Relaxed structures: amorphous Ta71Si24Ga5 oxide

A learned potential made each cell by melting and quenching, and DFT then relaxed it at 0 K.

A cell of the glass, with its volume free (GaO68Si7Ta21), relaxed in r2SCAN+rVV10:
97
Lattice="10.9084 0 0 0 10.9084 0 0 0 10.9084" pbc="T T T"
O 4.308 9.224 0.036
O 9.689 2.607 0.177
Ta 3.305 7.485 0.248
O 7.147 9.1 0.273
O 4.27 1.204 0.38
Ta 0.328 1.58 0.43
O 7.094 4.631 0.441
O 1.979 2.596 0.524
O 10.644 10.655 0.547
Si 3.917 10.577 0.841
O 4.317 3.817 0.972
O 0.002 7.389 1.045
Si 3.476 2.445 1.143
Ta 8.871 4.118 1.137
O 2.291 10.717 1.132
Ta 0.854 9.299 1.234
Ta 5.542 5.212 1.494
O 10.697 4.36 1.781
O 4.068 6.539 1.914
O 2.555 8.38 1.908
Ga 6.371 8.917 1.863
O 8.804 5.852 2.102
O 4.963 10.31 2.158
O 6.486 7.051 2.32
O 0.378 1.56 2.417
O 1.622 6.144 2.547
O 8.291 3.134 2.605
O 3.298 1.933 2.724
Ta 10.761 5.914 2.871
O 6.009 4.437 3.032
O 7.791 9.202 3.042
O 0.385 9.518 3.049
Ta 2.975 7.219 3.505
O 5.81 1.974 3.68
Ta 7.905 6.778 3.709
Ta 1.587 1.365 3.79
O 9.732 7.307 3.869
Ta 4.683 0.509 3.972
O 2.879 10.809 4.061
Ta 7.312 3.113 4.286
O 7.944 0.938 4.382
O 3.116 5.493 4.391
O 7.891 5.113 4.454
O 4.443 7.835 4.492
O 5.73 9.967 4.549
O 0.196 5.103 4.553
O 1.656 7.962 4.653
Ta 7.806 10.084 4.717
O 1.575 2.886 4.803
O 0.594 0.328 5.079
Ta 0.394 9.384 5.1
O 7.093 7.774 5.187
O 9.473 9.451 5.434
Ta 1.846 4.721 5.454
O 8.603 2.955 5.715
O 6.069 3.665 5.708
O 4.496 0.985 5.882
Ta 5.438 8.313 6.087
O 3.339 3.855 6.354
O 6.938 9.916 6.515
O 5.045 6.438 6.69
O 3.695 9.142 6.793
O 1.703 5.838 6.99
O 0.997 9.228 7.002
Ta 4.982 4.252 7.063
O 10.629 2.261 7.213
Si 9.01 2.427 7.178
O 9.119 6.117 7.442
O 8.216 1.054 7.513
O 2.322 1.732 7.481
Ta 4.14 1.046 7.7
Si 7.227 10.745 7.9
O 5.729 8.388 8.043
Si 0.982 2.21 8.22
O 4.884 2.702 8.178
Ta 2.451 9.08 8.222
O 6.423 5.086 8.314
O 5.762 0.27 8.407
O 8.631 3.486 8.362
O 3.939 5.15 8.635
O 1.261 3.74 8.801
Ta 8.34 5.324 8.756
Ta 5.374 6.717 8.776
Ta 2.024 5.448 8.876
O 3.374 7.475 8.928
O 8.014 9.759 8.864
O 3.105 10.674 8.857
O 0.543 6.658 9.217
O 7.322 7.077 9.439
O 0.636 1.262 9.472
Si 7.937 8.559 9.924
O 9.503 8.197 10.074
O 9.506 5.54 10.404
Si 10.427 6.941 10.434
O 1.764 8.68 10.371
O 2.391 5.874 10.738
O 5.06 6.604 10.673

A cell of the glass, with its volume free (Ga2O72Si7Ta22), relaxed in r2SCAN+rVV10:
103
Lattice="11.4505 0 0 0 11.4505 0 0 0 11.4505" pbc="T T T"
Ta 5.598 6.799 0.231
O 3.685 10.25 0.332
Ta 2.921 2.479 0.545
O 7.53 2.222 0.686
O 7.729 7.039 0.861
O 4.748 2.106 0.964
O 0.634 7.112 1.06
O 10.137 2.5 1.198
O 10.109 8.776 1.245
Ta 0.051 0.988 1.334
Ga 10.453 4.322 1.327
O 3.092 4.041 1.71
O 5.967 5.502 1.671
O 4.925 7.878 1.784
O 1.41 2.268 1.871
O 2.188 8.839 1.983
O 8.728 4.462 2.148
Ta 3.97 9.413 2.097
O 0.373 10.709 2.057
Ta 0.302 8.565 2.268
O 5.284 10.843 2.337
Ta 8.454 2.053 2.403
O 7.71 0.346 2.554
O 0.121 4.666 2.701
Ta 7.54 5.839 2.655
O 10.114 0.796 2.764
O 6.554 2.704 3.086
Ta 1.883 4.411 3.14
O 8.453 7.374 3.298
Si 6.525 11.016 3.354
O 11.371 7.439 3.655
O 7.07 9.554 3.758
O 9.74 9.612 3.783
O 2.325 6.032 3.888
O 3.699 9.575 3.997
Si 8.423 8.751 4.149
Ta 11.039 11.054 4.078
O 8.918 2.516 4.221
O 0.889 0.986 4.267
O 0.964 9.743 4.26
O 6.886 5.57 4.407
O 6.183 0.499 4.642
Ta 5.568 2.341 4.599
O 1.811 3.419 4.704
O 3.77 1.652 4.803
O 4.709 4.119 4.96
Ga 1.044 6.84 4.973
Ta 2.598 9.653 5.516
Ta 2.004 1.748 5.649
Si 8.545 2.943 5.727
O 8.274 8.407 5.73
O 10.26 11.328 5.765
O 6.909 3.042 5.853
O 9.199 4.379 6.029
Ta 5.733 5.311 5.986
O 0.054 5.731 5.991
O 1.822 8.055 6.082
O 2.184 11.33 6.281
O 4.679 6.815 6.36
O 0.237 1.94 6.638
O 4.092 9.361 6.68
Si 10.4 1.017 6.905
O 9.036 1.892 6.859
O 2.633 2.666 7.35
Ta 10.279 5.305 7.296
O 7.223 6.132 7.253
Si 4.56 8.051 7.466
O 5.561 4.355 7.622
O 9.747 7.075 7.634
Ta 8.031 7.963 7.566
O 6.046 8.261 8.08
O 7.878 9.886 8.091
O 10.554 0.208 8.316
O 0.243 4.569 8.353
O 2.995 5.191 8.628
Ta 1.851 3.661 8.694
O 8.857 4.586 8.682
O 3.527 7.718 8.672
Ta 7.013 4.703 8.842
O 4.841 10.284 9.17
O 1.811 10.714 9.261
O 0.692 2.191 9.376
O 8.071 7.883 9.541
Si 2.976 6.503 9.581
Ta 6.764 9.732 9.631
Ta 0.366 0.444 9.686
O 6.519 3.037 9.701
O 1.451 6.705 10.049
Ta 3.49 11.045 10.136
O 4.073 1.371 10.216
O 6.462 5.756 10.249
O 6.564 0.145 10.374
O 2.506 3.538 10.544
O 10.433 7.402 10.469
O 5.891 8.458 10.842
O 3.915 6.374 10.913
Ta 6.096 1.796 11.025
O 8.196 9.884 11.007
Si 0.209 6.526 11.069
O 10.705 0.263 11.184
O 11.136 5.003 11.263
Ta 8.92 8.196 11.342
O 1.76 0.858 11.403

A cell of the glass, with its volume free (GaO70Si8Ta21), relaxed in r2SCAN+rVV10:
100
Lattice="11.5359 0 0 0 11.5359 0 0 0 11.5359" pbc="T T T"
O 10.985 5.928 0.374
Si 5.79 9.086 0.492
O 9.703 8.83 0.901
O 1.994 7.391 0.963
O 1.22 0.634 1.147
O 4.183 5.458 1.068
O 4.471 8.344 1.094
O 9.183 4.682 1.441
O 6.682 9.562 1.785
O 6.633 5.376 2.11
Ta 10.8 5.647 2.252
Si 5.071 5.576 2.44
Ta 3.124 8.021 2.431
O 2.295 9.678 2.425
O 0.78 4.681 2.461
Si 10.073 8.894 2.498
O 11.189 10.04 2.685
O 10.806 7.474 2.777
Ta 1.08 11.216 2.753
O 8.003 2.671 3.149
Ta 8.005 4.53 3.197
O 4.919 7.054 3.186
O 2.487 6.449 3.263
O 4.391 4.48 3.414
O 8.87 9.298 3.537
O 7.172 0.303 3.553
Ta 6.933 9.997 3.626
O 0.041 0.907 3.722
O 9.632 5.192 3.802
O 1.699 2.922 4.024
O 5.119 10.017 4.035
Ta 1.994 4.804 4.143
Si 7.137 1.778 4.234
O 2.378 11.397 4.27
O 5.648 2.395 4.366
O 3.284 8.505 4.594
O 6.91 4.663 4.721
O 6.939 8.11 4.681
O 0.687 5.607 5.106
Ta 5.115 7.748 5.121
Ta 0.854 1.727 5.289
Ta 5.07 4.078 5.27
O 9.884 7.439 5.324
Ta 3.471 10.341 5.423
O 7.916 1.792 5.642
O 3.226 4.488 5.584
O 7.294 10.258 5.835
O 5.163 6.091 5.877
Ta 8.685 8.674 5.949
O 11.294 2.952 6.103
O 2.509 1.77 6.228
Ga 11.323 6.745 6.229
O 0.277 0.153 6.303
O 4.572 0.288 6.388
O 4.905 9.137 6.451
O 4.946 2.894 6.787
O 0.602 8.264 6.813
O 9.949 9.809 6.751
O 2.276 10.175 6.777
O 8.961 3.984 7.011
Si 3.864 1.701 7.058
Ta 0.284 10.058 7.255
O 8.168 7.73 7.429
Ta 8.132 2.319 7.485
Ta 6.095 10.683 7.461
O 10.97 5.621 7.596
Ta 10.739 3.811 7.819
O 7.052 0.644 7.943
O 9.754 1.912 8.208
O 1.146 3.558 8.296
O 3.336 1.907 8.596
O 6.953 3.378 8.593
O 6.632 9.344 8.611
O 4.591 10.904 8.688
O 6.717 6.141 8.971
O 0.311 10.351 9.112
Si 1.997 2.6 9.236
Ta 7.598 7.824 9.343
Si 6.66 4.625 9.551
O 9.041 9.193 9.626
O 0.912 1.547 9.817
O 10.267 4.047 9.764
O 3.231 8.944 9.948
O 5.069 4.501 9.989
O 0.07 7.816 10.026
O 2.674 6.273 10.079
Si 3.997 10.401 10.08
O 9.008 6.722 10.188
O 2.535 3.398 10.604
O 2.812 11.375 10.575
Ta 1.801 7.974 10.735
Ta 10.483 9.3 10.75
Ta 0.93 0.014 10.882
O 7.608 4.506 10.852
Ta 3.557 4.915 10.91
Ta 9.45 5.129 11.001
O 6.656 8.138 11.034
O 10.572 11.159 11.14
O 5.193 10.337 11.187
O 1.006 9.605 11.487

A cell of the glass, with its volume free (Ga2O72Si7Ta22), relaxed in r2SCAN+rVV10:
103
Lattice="11.4273 0 0 0 11.4273 0 0 0 11.4273" pbc="T T T"
O 7.274 10.546 0.245
O 9.503 0.29 0.404
O 5.461 8.186 0.352
Ga 8.934 3.509 0.451
Si 2.194 5.228 0.493
O 3.747 5.678 0.762
O 7.536 2.15 0.87
Ta 5.671 10.061 0.953
O 1.866 3.735 1.051
O 1.196 6.329 1.165
Si 1.691 11.09 1.194
O 1.147 9.553 1.265
O 0.566 0.808 1.61
O 10.277 2.687 1.588
Ta 4.767 7.022 1.652
O 6.471 6.139 1.903
O 5.566 0.36 1.987
Ta 10.006 0.734 2.132
O 3.093 7.942 2.052
O 10.586 7.875 2.09
Ta 0.787 2.842 2.332
Ta 1.201 7.883 2.262
O 2.804 11.184 2.374
Ta 6.677 1.722 2.619
O 5.373 8.939 2.702
O 10.184 10.428 2.776
O 8.665 4.781 2.902
O 6.156 3.512 3.006
O 8.374 1.032 3.056
O 2.201 2.103 3.336
O 0.345 4.355 3.258
Si 10.237 8.903 3.286
Ta 6.954 5.231 3.492
O 4.601 6.076 3.533
O 10.973 1.744 3.793
Ga 10.193 4.968 3.912
O 1.769 6.875 4.043
O 0.341 8.851 3.991
Ta 2.948 0.522 4.221
O 9.004 8.815 4.317
Si 5.018 9.313 4.271
O 7.276 6.885 4.417
O 4.43 10.805 4.405
O 6.279 1.278 4.521
O 10.563 6.622 4.494
O 3.93 8.321 4.91
Ta 3.466 6.408 4.988
O 6.461 9.318 5.001
Si 7.699 8.264 5.117
O 10.026 3.948 5.443
O 3.166 4.549 5.399
O 1.746 11.088 5.359
O 3.702 1.751 5.483
O 7.358 4.541 5.471
Ta 0.424 7.48 5.548
O 8.689 1.879 5.668
Ta 10.785 2.029 5.67
O 10.724 0.157 6.062
O 1.146 2.397 6.067
Ta 6.982 0.966 6.202
O 4.97 6.408 6.312
O 0.377 9.145 6.52
Si 0.592 10.725 6.479
O 8.092 10.852 6.539
O 1.902 6.729 6.585
Ta 2.95 3.08 6.655
Ta 8.43 3.629 6.688
O 7.975 8.179 6.72
O 10.543 6.925 6.931
O 5.624 0.248 7.349
O 7.019 2.507 7.336
O 10.162 2.686 7.541
O 4.583 3.88 7.584
O 1.84 4.297 7.691
Ta 5.046 5.609 7.958
Ta 8.075 9.665 7.985
O 0.906 11.221 8.002
O 2.933 1.985 8.324
O 8.652 4.479 8.478
Ta 1.726 5.892 8.617
O 11.199 5.24 8.74
Ta 10.426 7.225 8.741
O 9.71 8.985 8.658
O 3.61 6.42 8.778
O 6.347 9.475 8.814
O 3.409 10.942 8.802
O 6.57 5.88 9.012
Ta 5.234 11.027 9.128
O 0.78 7.532 9.219
O 8.464 11.204 9.155
Ta 1.918 0.736 9.251
Ta 10.634 3.416 9.337
O 0.587 2.174 9.627
Si 7.96 5.377 9.711
O 8.96 6.649 9.82
O 6.189 1.009 9.974
O 9.07 2.309 10.086
O 1.956 5.159 10.337
Ta 8.034 0.803 10.644
O 10.397 4.273 10.973
O 4.597 10.578 11.009
O 2.026 0.133 11.089
O 7.687 4.62 11.079

A cell of the glass, with its volume free (Ga2O72Si7Ta22), relaxed in r2SCAN+rVV10:
103
Lattice="11.4345 0 0 0 11.4345 0 0 0 11.4345" pbc="T T T"
Ta 5.176 5.502 0.008
Ta 8.124 4.524 0.092
O 6.291 3.951 0.22
O 10.029 1.669 0.283
O 0.874 4.652 0.258
O 4.56 7.333 0.28
Ta 8.028 8.058 0.315
Si 3.685 8.701 0.267
O 4.689 9.959 0.322
O 2.306 2.46 0.403
O 2.298 11.27 0.429
O 3.538 4.73 0.505
O 9.849 8.676 0.498
O 7.018 9.418 0.904
Si 2.158 3.969 0.967
O 2.684 8.834 1.599
O 0.254 10.11 1.822
O 8.46 4.225 1.94
Si 10.497 9.059 1.94
O 8.173 7.184 2.049
Ga 10.589 1.73 2.053
Ta 5.492 10.345 2.086
O 6.008 5.643 2.194
Ta 1.848 11.061 2.265
O 0.917 1.185 2.409
O 1.919 4.065 2.557
O 11.123 7.697 2.552
O 3.897 11.249 2.574
O 10.788 3.35 2.91
O 9.304 9.639 2.884
O 9.361 0.853 3.033
O 3.567 6.338 3.011
O 5.126 8.834 3.03
Ta 8.005 5.649 3.108
Ga 3.394 8.109 3.143
O 7.004 11.044 3.064
Si 8.587 10.988 3.474
Ta 5.008 5.483 3.824
O 9.653 5.982 3.945
O 4.474 3.712 3.996
Ta 0.617 4.088 4.011
Si 10.93 6.988 3.98
O 1.724 10.669 4.226
O 0.748 6.011 4.255
O 6.882 5.23 4.529
O 2.731 8.366 4.875
O 1.839 3.043 5.037
O 10.661 8.18 5.061
O 8.737 10.69 5.125
O 5.105 6.996 5.22
O 7.845 7.727 5.195
O 10.713 4.093 5.552
O 3.212 5.404 5.613
Ta 3.584 3.401 5.722
O 4.337 1.673 5.772
O 8.941 1.903 5.94
Ta 2.39 10.364 5.932
O 4.264 10.549 5.87
Ta 9.13 8.873 5.985
O 6.597 0.482 6.171
Ta 3.317 7.178 6.293
Si 5.034 0.422 6.508
Ta 6.397 7.746 6.603
O 5.226 4.237 6.652
O 1.928 0.377 6.929
Ta 8.337 0.486 6.956
Ta 9.862 3.326 7.017
O 7.321 9.292 7.072
O 0.008 2.214 7.207
O 1.985 8.912 7.194
O 4.644 8.089 7.343
O 7.987 3.965 7.406
O 9.635 10.462 7.388
O 2.971 3.135 7.564
O 9.684 8.011 7.558
O 6.897 6.394 7.726
O 2.478 6.593 7.914
Ta 6.334 4.516 8.048
O 4.792 0.408 8.116
Ta 1.565 2.103 8.193
O 9.311 1.684 8.383
O 10.387 4.541 8.431
O 7.376 0.33 8.689
O 5.987 2.823 8.993
Ta 1.695 8.015 8.959
Ta 9.745 9.349 9.036
O 0.157 9.096 9.268
O 0.968 3.407 9.419
O 1.994 0.921 9.609
Ta 5.801 1.122 9.609
O 5.25 5.316 9.577
O 0.674 6.595 9.7
O 8.325 8.427 9.863
O 9.608 10.937 10.049
Ta 11.34 4.939 10.055
O 8.476 3.254 10.246
Ta 8.872 1.268 10.279
O 2.826 8.63 10.296
O 4.328 1.188 10.79
Si 2.724 1.133 11.036
O 9.77 5.459 11.034
O 7.15 0.985 11.054
O 7.201 6.282 11.199

A cell of the glass, with its volume free (GaO70Si8Ta21), relaxed in r2SCAN+rVV10:
100
Lattice="11.2005 0 0 0 11.2005 0 0 0 11.2005" pbc="T T T"
O 6.699 0.663 0.131
O 8.275 7.517 0.165
O 6.446 3.334 0.389
O 10.204 5.753 0.419
O 3.36 8.406 0.707
O 0.289 0.942 1.01
Ta 10.034 7.615 0.985
O 2.439 5.658 1.06
O 8.838 3.103 1.257
Si 2.086 4.086 1.299
O 0.719 8.089 1.382
O 6.416 9.607 1.371
O 0.528 3.971 1.67
Ta 9.916 4.574 1.86
Ta 2.367 7.316 1.882
Ta 6.916 3.892 2.131
O 8.072 5.316 2.185
O 9.187 8.908 2.271
O 3.012 3.525 2.486
Ta 0.796 0.876 2.686
O 2.711 0.941 2.692
O 5.465 4.967 2.681
O 10.234 6.58 2.714
Ta 7.484 9.211 2.88
O 5.141 2.025 3.007
O 3.91 7.397 3.043
O 6.753 7.486 3.071
O 7.635 0.018 3.204
Si 3.548 2.207 3.257
O 7.475 2.831 3.599
O 0.265 10.501 3.575
O 0.258 2.356 3.715
O 1.569 6.827 3.727
O 10.09 4.564 3.919
Ta 5.484 6.362 3.981
Ta 6.557 1.193 4.1
Ta 10.609 6.608 4.605
O 5.314 10.97 4.67
O 3.32 2.352 4.864
O 3.893 5.707 4.897
O 7.367 9.183 4.896
O 2.514 9.304 4.941
Ta 2.988 7.386 5.012
O 0.056 8.263 5.113
O 4.977 8.089 5.158
Ta 10.642 3.312 5.274
O 9.753 1.619 5.379
O 6.409 5.438 5.379
Ta 0.838 10.027 5.378
O 9.055 7.085 5.537
O 1.507 0.607 5.714
O 9.88 10.307 5.846
O 7.201 1.355 5.899
O 0.213 5.438 5.924
Si 2.263 1.989 6.034
Ta 5.8 9.76 6.069
O 1.123 3.139 6.22
Ga 8.865 8.767 6.331
Ta 8.839 0.523 6.595
O 9.363 3.819 6.576
O 2.289 6.887 6.649
O 5.268 3.444 6.931
Si 5.938 4.948 6.871
O 7.541 10.167 7.033
O 5.166 0.18 7.202
O 0.907 9.587 7.276
O 3.013 1.947 7.478
O 4.978 6.086 7.546
O 4.92 8.838 7.518
Ta 1.182 5.615 7.697
O 7.235 4.836 7.795
Ta 5.193 1.837 7.987
O 9.743 1.066 8.12
O 9.638 8.78 8.099
Ta 9.046 4.647 8.327
Si 5.282 7.479 8.33
O 11.016 4.566 8.412
O 2.5 4.47 8.525
O 6.878 7.566 8.588
O 0.792 7.059 8.77
O 6.811 1.881 8.96
O 9.119 6.362 8.993
Ta 0.538 9.018 9.005
Ta 2.395 2.769 9.317
O 0.668 1.988 9.372
Si 10.585 0.973 9.568
O 4.148 2.043 9.59
Ta 8.444 8.115 9.552
O 0.021 10.72 9.637
O 4.398 7.55 9.685
O 2.318 9.224 9.685
O 8.695 3.55 9.754
O 7.473 9.72 10.089
Si 3.734 8.857 10.406
O 10.385 8.436 10.453
O 4.836 10.062 10.483
O 9.373 1.175 10.605
Ta 7.734 2.161 10.712
O 2.376 3.334 11.104
Si 6.342 10.3 11.091
